Relaxed structures: Fm-3m K2SnCl6(110) on P4mm BaTiO3(110)

1 cell of K2SnCl6(110) on 3 of BaTiO3(110), with [1-10] along [1-11]; the film is strained by +0.1% and −1.4% in the plane and +0.7% along its normal. The learned potential PET-MAD placed the film on the substrate, for up to three pairs of terminations. DFT then relaxed up to 6 Å on each side of the interface, with the rest of the substrate held and the rest of the film rigid, and the same atoms of each slab alone.

The interface (21 Ba, 36 Cl, 12 K, 63 O, 6 Sn and 21 Ti atoms), relaxed in r2SCAN+rVV10:
159
Lattice="4.0379 5.6231 0 -8.0758 5.6231 0 0 0 56" pbc="T T F"
O -6.103 7.019 7.226
O -2.065 7.019 7.226
O 1.973 7.019 7.226
Ba -4.04 5.618 8.247
Ba -0.002 5.618 8.247
Ba -4.04 11.241 8.247
O -4.111 2.929 8.409
O -0.074 2.929 8.409
O -4.111 8.552 8.409
Ti -1.979 2.592 8.49
Ti -6.017 8.215 8.49
Ti -1.979 8.215 8.49
O -6.12 4.353 9.732
O -2.082 4.353 9.732
O 1.956 4.353 9.732
O -2.053 1.456 9.896
O -6.091 7.079 9.896
O -2.053 7.079 9.896
Ba 0.016 2.79 11.246
Ti -5.972 5.542 11.202
Ti -1.935 5.542 11.202
Ti 2.103 5.542 11.202
O -4.129 5.612 11.2
O -0.091 5.612 11.2
O 3.947 5.612 11.2
Ba -4.022 8.413 11.246
Ba 0.016 8.413 11.246
O -2.063 4.217 12.628
O 1.974 4.217 12.628
O -6.101 7.029 12.628
O -2.063 7.029 12.628
O 1.974 7.029 12.628
O -2.063 9.841 12.628
Ti -1.951 2.812 14.034
O -0.085 2.812 14.034
Ba -8.063 5.623 14.034
Ba -4.025 5.623 14.034
Ba 0.013 5.623 14.034
Ti -5.989 8.435 14.034
O -4.123 8.435 14.034
Ti -1.951 8.435 14.034
O -0.085 8.435 14.034
O -2.063 4.217 15.44
O 1.974 4.217 15.44
O -6.101 7.029 15.44
O -2.063 7.029 15.44
O 1.974 7.029 15.44
O -2.063 9.841 15.44
Ba -4.025 2.812 16.845
Ba 0.013 2.812 16.845
Ti -5.989 5.623 16.845
O -4.123 5.623 16.845
Ti -1.951 5.623 16.845
O -0.085 5.623 16.845
Ti 2.087 5.623 16.845
O 3.953 5.623 16.845
Ba -4.025 8.435 16.845
O -2.063 4.217 18.251
O 1.974 4.217 18.251
O -6.101 7.029 18.251
O -2.063 7.029 18.251
O 1.974 7.029 18.251
O -2.063 9.841 18.251
Ti -1.951 2.812 19.657
O -0.085 2.812 19.657
Ba -8.063 5.623 19.657
Ba -4.025 5.623 19.657
Ba 0.013 5.623 19.657
Ti -5.989 8.435 19.657
O -4.123 8.435 19.657
Ti -1.951 8.435 19.657
O -0.085 8.435 19.657
O -2.076 1.463 21.039
O -6.101 7.067 21.026
O 1.973 4.243 21.082
O -2.061 4.251 21.096
O -2.068 7.064 21.055
O -2.055 9.862 21.099
Ba -4.029 2.833 22.441
Ba 0.014 2.818 22.453
Ti -5.974 5.597 22.502
Ti -1.932 5.583 22.464
Ti 2.087 5.557 22.477
O -4.118 5.657 22.508
O -0.088 5.663 22.474
O 3.938 5.663 22.484
Ba -4.031 8.452 22.461
O -6.1 7.151 23.748
O -2.078 1.468 23.824
O -2.031 7.101 23.833
O 1.944 4.38 23.927
O -6.14 4.42 23.979
O -2.037 4.377 23.963
Ti -1.991 2.672 25.171
O -4.117 3.045 25.207
Ti -1.955 8.307 25.191
O -4.114 8.546 25.237
O -0.071 2.887 25.281
Ti -6.017 8.211 25.259
Ba 0.004 5.639 25.398
Ba -3.956 5.695 25.413
Ba 3.981 5.65 25.368
O -6.031 6.858 26.355
O -2.257 1.607 26.532
O -1.992 7.219 26.563
Cl 2.054 4.104 27.539
Cl -0.067 1.068 28.489
Cl -0.999 4.352 28.933
K 0.918 7.29 28.994
Sn 0.957 2.984 29.515
Cl -5.08 7.298 29.845
K -3.093 9.737 29.778
Cl 1.915 4.798 30.831
Cl -4.016 4.264 31.275
Cl -1.91 7.064 31.297
Cl 0.013 2.124 31.589
Cl -3.029 9.932 32.941
Sn -1.011 8.532 33.031
K -5.159 7.184 33.111
K -1.113 4.479 33.21
Cl 0.961 7.164 33.21
Cl -0.069 1.562 34.837
Cl -4.133 4.359 34.775
Cl 1.927 4.357 34.836
Cl -2.087 7.185 34.774
Sn 0.929 2.96 36.565
Cl -1.057 4.367 36.563
Cl -5.159 7.179 36.566
K 0.926 7.187 36.565
K -3.109 9.981 36.565
Cl -0.068 1.562 38.292
Cl 1.924 4.359 38.293
Cl -4.13 4.357 38.353
Cl -2.088 7.186 38.354
K -1.09 4.358 40.083
K -5.131 7.187 40.082
Cl 0.898 7.179 40.083
Sn -1.09 8.583 40.082
Cl -3.076 9.99 40.08
Cl -4.133 4.359 41.81
Cl -2.087 7.185 41.809
Cl -0.069 1.562 41.872
Cl 1.927 4.357 41.871
Sn 0.928 2.96 43.592
Cl -1.056 4.373 43.573
Cl -5.161 7.172 43.574
K 0.9 7.204 43.607
K -3.088 9.965 43.603
Cl -0.068 1.587 45.347
Cl 1.926 4.334 45.346
Cl -4.142 4.313 45.353
Cl -2.073 7.223 45.355
K -1.298 4.484 46.877
K -4.928 7.062 46.866
Cl 0.895 7.159 47.095
Cl -3.074 10.004 47.085
Sn -1.09 8.582 47.183
Cl -4.099 4.416 48.794
Cl -2.128 7.135 48.796

The strained slab of Fm-3m K2SnCl6(110) alone (36 Cl, 12 K and 6 Sn atoms), relaxed in r2SCAN+rVV10:
54
Lattice="4.0379 5.6231 0 -8.0758 5.6231 0 0 0 34.56" pbc="T T F"
Cl -0.088 1.485 6.821
Cl 1.998 4.405 6.82
Sn 0.957 2.944 8.419
Cl -1.026 4.364 8.535
Cl -5.134 7.146 8.532
K 1.174 7.038 8.74
K -3.301 10.1 8.735
Cl -0.026 1.587 10.255
Cl -4.1 4.324 10.259
Cl 1.941 4.302 10.254
Cl -2.06 7.191 10.257
K -1.036 4.324 11.988
K -5.128 7.191 11.986
Cl 0.924 7.158 12.027
Sn -1.062 8.569 12.004
Cl -3.049 9.98 12.024
Cl -4.105 4.344 13.73
Cl -2.059 7.17 13.729
Cl -0.04 1.548 13.791
Cl 1.955 4.342 13.791
Sn 0.957 2.945 15.519
Cl -1.028 4.352 15.517
Cl -5.131 7.164 15.521
K 0.955 7.172 15.519
K -3.08 9.966 15.52
Cl -0.04 1.547 17.246
Cl 1.952 4.344 17.247
Cl -4.102 4.342 17.308
Cl -2.059 7.171 17.309
K -1.061 4.343 19.037
K -5.102 7.172 19.037
Cl 0.926 7.164 19.038
Sn -1.062 8.568 19.037
Cl -3.047 9.975 19.035
Cl -0.04 1.548 20.826
Cl -4.105 4.344 20.765
Cl 1.955 4.342 20.825
Cl -2.059 7.17 20.764
Sn 0.957 2.945 22.546
Cl -1.028 4.358 22.528
Cl -5.132 7.157 22.529
K 0.929 7.189 22.562
K -3.06 9.95 22.558
Cl -0.04 1.572 24.302
Cl -4.114 4.298 24.308
Cl 1.954 4.319 24.3
Cl -2.045 7.208 24.31
K -1.269 4.469 25.831
K -4.899 7.047 25.821
Cl 0.924 7.144 26.049
Cl -3.045 9.989 26.04
Sn -1.061 8.567 26.138
Cl -4.07 4.401 27.748
Cl -2.1 7.12 27.751
